Cd6ZrO8 (Fm-3m)

This crystal was derived from Mg6ZrO8 (Fm-3m; itself a constructed crystal) by replacing Mg by Cd.

Structure relaxed by r2SCAN in our DFT code. Also run on that structure: the hybrid HSE06 (our DFT code). Relaxed separately: PBEsol (VASP) and the machine-learned potential MACE-MPA-0.

Computing times, on virtual CPUs of a shared AMD EPYC server
Method | k-points | One run
r2SCAN (our DFT code) | 5×5×5 | 31 s on 1 CPU
PBEsol (VASP) | 5×5×5 | not given
r2SCAN+D3(BJ) (our DFT code) | 5×5×5 | 20 s on 1 CPU
RS-DDH (VASP) | 3×3×3 | not given
HSE06 (our DFT code) | 3×3×3 | 39 s on 2 CPUs
MACE-MPA-0 | n/a | under 1 s on 1 CPU
One run is the wall time to compute the 15-atom cell from scratch, at fixed geometry with those k-points, plus any analysis of its bands, orbitals and charges, which differs between methods. One run of RS-DDH (VASP) leaves out the run for its permittivity. Semilocal runs correct the energies, forces and stresses of HSE06 (our DFT code) for a coarse k-mesh, and a single run's time leaves them out.

The HSE06 k-mesh is coarse, which can put its gap about 0.05 eV off.

The crystal is cubic (Fm-3m). Its primitive cell in fractional coordinates:
a, b, c = 6.644, 6.644, 6.644 Å; α, β, γ = 60°, 60°, 60°
O 0.25 0.25 0.25
O 0.75 0.75 0.75
O 0.7751 0.2249 0.2249
O 0.2249 0.7751 0.7751
O 0.2249 0.7751 0.2249
O 0.7751 0.2249 0.7751
O 0.2249 0.2249 0.7751
O 0.7751 0.7751 0.2249
Cd 0.5 0 0
Cd 0.5 0 0.5
Cd 0 0.5 0.5
Cd 0 0.5 0
Cd 0.5 0.5 0
Cd 0 0 0.5
Zr 0 0 0

Zr has 6 O at 2.11 Å; Cd has 6 O at 2.35 to 2.36 Å.

Property | r2SCAN | HSE06 | PBEsol | MACE-MPA-0
Band gap (eV) | 0.76 | 1.58 | 0.12 | n/a
Formation energy (eV/atom) | −1.676 | n/a | −1.497 | −1.572
Volume per atom (Å³) | 13.82 | n/a | 13.80 | 14.51
Bulk modulus (GPa) | n/a | n/a | 125 | 109
Harmonic-mean electron mass (m_e) | 0.213 | 0.228 | n/a | n/a
Harmonic-mean hole mass (m_e) | 0.86 | 0.80 | n/a | n/a
Shear modulus (GPa) | n/a | n/a | 43 | 42
Debye temperature from elasticity (K) | n/a | n/a | 343 | 338
Highest TO phonon at Γ (cm⁻¹) | 590 | n/a | 573 | 553

In r2SCAN the gap is direct; the valence edge is mainly O p; the conduction edge is mainly Cd s and O s.

At 0 K, r2SCAN finds no imaginary vibration at the zone centre.